Relaxed structures from a DFT study of N on Si's site at the coherent twin boundary on (111) in SiC (F-43m)

They can include metastable forms and reference structures, such as a clean host or a free molecule. Learned potentials proposed many of the starting structures, and made any amorphous part.

A guest at one site (C168NSi167, charge +1), relaxed in r2SCAN:
336
Lattice="9.2414 -5.3355 0 0 10.671 0 0 0 35.2273" pbc="T T T"
Si 4.636 -2.676 -0.001
Si 7.744 -2.68 0.013
Si 3.048 -0.03 0.013
Si 6.161 0.001 0
Si 1.497 2.655 0.013
Si 4.605 2.659 -0.001
Si 7.691 2.712 0.013
Si 3.081 5.336 0
Si 6.194 5.306 0.013
Si 0 5.354 -0.001
Si 1.55 8.048 0.013
C 0 0.001 1.675
C 4.624 -2.669 1.878
C 7.7 -2.662 1.879
C 3.085 -0.001 1.879
C 6.161 0.001 1.877
C 1.541 2.673 1.879
C 4.618 2.667 1.878
C 7.698 2.665 1.879
C 0 5.34 1.878
C 3.08 5.336 1.877
C 6.157 5.335 1.879
C 1.544 8.001 1.879
Si 6.16 -3.556 2.511
Si 1.545 -0.891 2.459
Si 4.625 -0.891 2.511
Si 7.701 -0.883 2.511
Si 0 1.785 2.459
Si 3.081 1.78 2.511
Si 6.156 1.777 2.511
Si 4.616 4.444 2.511
Si 7.696 4.444 2.459
Si 1.54 4.453 2.511
Si 0 7.114 2.511
Si 3.085 7.112 2.511
C 6.16 -3.556 4.387
C 1.522 -0.878 4.35
C 4.62 -0.887 4.387
C 7.7 -0.89 4.387
C 0 1.758 4.35
C 3.081 1.78 4.387
C 6.162 1.779 4.387
C 1.541 4.446 4.387
C 4.621 4.449 4.387
C 7.72 4.458 4.35
C 0 7.115 4.387
C 3.079 7.115 4.387
Si 7.702 -4.446 5.009
Si 3.074 -1.774 5.005
Si 6.159 -1.778 5.022
Si 1.539 0.89 5.009
Si 4.621 0.891 5.022
Si 7.702 0.889 5.022
Si 0 3.551 5.005
Si 3.082 3.558 5.022
Si 6.167 3.561 5.005
Si 1.539 6.225 5.022
Si 4.62 6.227 5.022
Si 0 8.895 5.009
C 7.703 -4.446 6.89
C 3.073 -1.773 6.888
C 6.16 -1.777 6.9
C 1.538 0.889 6.89
C 4.621 0.891 6.9
C 7.701 0.889 6.9
C 0 3.55 6.888
C 3.081 3.558 6.9
C 6.168 3.562 6.888
C 1.54 6.225 6.9
C 4.62 6.227 6.9
C 0 8.896 6.89
Si 4.617 -2.665 7.534
Si 7.7 -2.669 7.534
Si 0 0.001 7.533
Si 3.079 0.003 7.534
Si 6.161 0.001 7.539
Si 1.541 2.667 7.534
Si 4.624 2.671 7.534
Si 7.703 2.669 7.534
Si 0 5.332 7.534
Si 3.08 5.337 7.539
Si 6.162 5.338 7.534
Si 1.538 8.005 7.534
C 4.618 -2.665 9.422
C 7.701 -2.668 9.422
C 0 0.001 9.422
C 3.079 0.002 9.422
C 6.161 0.001 9.425
C 1.54 2.668 9.422
C 4.623 2.67 9.422
C 7.702 2.669 9.422
C 0 5.334 9.422
C 3.08 5.336 9.425
C 6.161 5.337 9.422
C 1.539 8.005 9.422
Si 7.701 -4.446 10.055
Si 3.079 -1.777 10.055
Si 6.16 -1.778 10.055
Si 1.54 0.89 10.055
Si 4.62 0.891 10.055
Si 7.701 0.89 10.055
Si 0 3.556 10.055
Si 3.081 3.558 10.055
Si 6.162 3.559 10.055
Si 1.539 6.225 10.055
Si 4.62 6.226 10.055
Si 0 8.894 10.055
C 7.701 -4.446 11.939
C 3.08 -1.778 11.939
C 6.16 -1.778 11.938
C 1.54 0.89 11.939
C 4.62 0.89 11.938
C 7.701 0.89 11.938
C 0 3.557 11.939
C 3.08 3.557 11.938
C 6.161 3.558 11.939
C 1.539 6.226 11.938
C 4.621 6.226 11.938
C 0 8.893 11.939
Si 6.161 -3.556 12.571
Si 1.54 -0.888 12.571
Si 4.62 -0.889 12.571
Si 7.701 -0.889 12.571
Si 0 1.779 12.571
Si 3.08 1.779 12.571
Si 6.161 1.779 12.571
Si 1.54 4.447 12.571
Si 4.62 4.447 12.571
Si 7.701 4.447 12.571
Si 0 7.115 12.571
Si 3.08 7.115 12.571
C 6.161 -3.557 14.457
C 1.54 -0.889 14.457
C 4.62 -0.889 14.457
C 7.701 -0.889 14.457
C 0 1.779 14.457
C 3.08 1.779 14.457
C 6.161 1.779 14.457
C 1.54 4.447 14.457
C 4.62 4.447 14.457
C 7.701 4.447 14.457
C 0 7.115 14.457
C 3.08 7.114 14.457
Si 4.62 -2.667 15.087
Si 7.701 -2.667 15.087
Si 0 0 15.087
Si 3.08 0 15.087
Si 6.161 0 15.087
Si 1.54 2.668 15.087
Si 4.62 2.668 15.087
Si 7.701 2.668 15.087
Si 0 5.336 15.087
Si 3.08 5.336 15.087
Si 6.161 5.336 15.087
Si 1.54 8.004 15.087
C 4.62 -2.668 16.975
C 7.701 -2.668 16.975
C 0 0 16.975
C 3.08 0 16.975
C 6.161 0 16.975
C 1.54 2.668 16.975
C 4.62 2.668 16.975
C 7.701 2.668 16.975
C 0 5.336 16.975
C 3.08 5.336 16.975
C 6.161 5.336 16.975
C 1.54 8.003 16.975
Si 7.701 -4.446 17.604
Si 3.08 -1.778 17.603
Si 6.161 -1.778 17.603
Si 1.54 0.889 17.604
Si 4.62 0.889 17.603
Si 7.701 0.889 17.603
Si 0 3.557 17.603
Si 3.08 3.557 17.603
Si 6.161 3.557 17.603
Si 1.54 6.225 17.603
Si 4.62 6.225 17.603
Si 0 8.893 17.604
C 7.701 -4.446 19.493
C 3.08 -1.778 19.493
C 6.161 -1.778 19.493
C 1.54 0.889 19.493
C 4.62 0.889 19.493
C 7.701 0.889 19.493
C 0 3.557 19.493
C 3.08 3.557 19.493
C 6.161 3.557 19.493
C 1.54 6.225 19.493
C 4.62 6.225 19.493
C 0 8.893 19.493
Si 6.161 -3.557 20.12
Si 1.54 -0.889 20.12
Si 4.62 -0.889 20.12
Si 7.701 -0.889 20.12
Si 0 1.779 20.12
Si 3.08 1.779 20.12
Si 6.161 1.779 20.12
Si 1.54 4.446 20.12
Si 4.62 4.446 20.12
Si 7.701 4.446 20.12
Si 0 7.114 20.12
Si 3.08 7.114 20.12
C 6.161 -3.557 22.012
C 1.54 -0.889 22.011
C 4.62 -0.889 22.011
C 7.701 -0.889 22.011
C 0 1.778 22.011
C 3.08 1.778 22.012
C 6.161 1.778 22.011
C 1.54 4.446 22.011
C 4.62 4.446 22.011
C 7.701 4.446 22.011
C 0 7.114 22.012
C 3.08 7.114 22.011
Si 4.62 -2.668 22.636
Si 7.701 -2.668 22.636
Si 0 0 22.636
Si 3.08 0 22.636
Si 6.161 0 22.636
Si 1.54 2.668 22.636
Si 4.62 2.668 22.636
Si 7.701 2.668 22.636
Si 0 5.335 22.636
Si 3.08 5.335 22.636
Si 6.161 5.335 22.636
Si 1.54 8.003 22.636
C 4.621 -2.668 24.528
C 7.701 -2.668 24.529
C 0 0 24.529
C 3.08 -0.001 24.529
C 6.161 0 24.529
C 1.54 2.668 24.529
C 4.62 2.668 24.528
C 7.701 2.668 24.529
C 0 5.336 24.528
C 3.08 5.335 24.529
C 6.161 5.335 24.529
C 1.541 8.003 24.529
Si 7.701 -4.446 25.156
Si 3.081 -1.779 25.158
Si 6.161 -1.779 25.156
Si 1.54 0.889 25.156
Si 4.62 0.889 25.156
Si 7.701 0.889 25.156
Si 0 3.558 25.158
Si 3.08 3.557 25.156
Si 6.16 3.556 25.158
Si 1.54 6.225 25.156
Si 4.621 6.225 25.156
Si 0 8.892 25.156
C 7.701 -4.446 27.056
C 3.082 -1.78 27.059
C 6.161 -1.779 27.056
C 1.541 0.889 27.056
C 4.62 0.889 27.056
C 7.701 0.889 27.056
C 0 3.559 27.059
C 3.08 3.557 27.056
C 6.159 3.556 27.059
C 1.54 6.225 27.056
C 4.621 6.224 27.056
C 0 8.892 27.056
Si 4.624 -2.67 27.679
Si 7.701 -2.667 27.675
Si 0 0 27.672
Si 3.081 0 27.675
Si 6.161 0 27.674
Si 1.541 2.668 27.675
Si 4.617 2.665 27.679
Si 7.701 2.667 27.675
Si 0 5.34 27.679
Si 3.08 5.335 27.674
Si 6.16 5.335 27.675
Si 1.541 8.002 27.675
C 4.629 -2.673 29.579
C 7.702 -2.666 29.571
C 0 0 29.568
C 3.082 -0.002 29.571
C 6.161 0 29.569
C 1.539 2.67 29.572
C 4.612 2.663 29.579
C 7.699 2.668 29.571
C 0 5.345 29.579
C 3.08 5.335 29.569
C 6.16 5.333 29.571
C 1.543 8.003 29.571
Si 6.172 -3.564 30.201
Si 1.542 -0.89 30.184
Si 4.624 -0.892 30.192
Si 7.701 -0.885 30.192
Si 0 1.78 30.184
Si 3.069 1.772 30.201
Si 6.157 1.776 30.192
Si 4.617 4.444 30.192
Si 7.7 4.445 30.184
Si 1.54 4.451 30.192
Si 0 7.127 30.201
Si 3.085 7.112 30.192
C 6.185 -3.571 32.116
C 1.544 -0.891 32.079
C 4.627 -0.895 32.086
C 7.704 -0.881 32.086
C 0 1.783 32.079
C 3.056 1.765 32.116
C 6.153 1.777 32.086
C 4.615 4.44 32.086
C 7.698 4.444 32.079
C 1.538 4.455 32.086
C 0 7.142 32.116
C 3.089 7.112 32.086
Si 7.743 -4.47 32.716
Si 3.088 -1.782 32.704
Si 6.172 -1.782 32.709
Si 1.499 0.866 32.716
Si 4.612 0.882 32.709
Si 7.699 0.901 32.709
Si 0 3.565 32.704
Si 3.069 3.553 32.709
Si 6.154 3.553 32.704
Si 1.543 6.237 32.709
Si 4.63 6.217 32.709
Si 0 8.94 32.716
C 3.093 -1.785 34.594
C 6.187 -1.803 34.596
C 4.585 0.879 34.596
C 7.71 0.925 34.596
C 3.054 3.532 34.596
C 0 3.572 34.594
C 6.148 3.55 34.594
C 4.656 6.215 34.596
C 1.532 6.261 34.596
C 7.863 -4.539 34.659
C 1.379 0.797 34.659
C 0 9.08 34.659
N 0 0.001 35.224
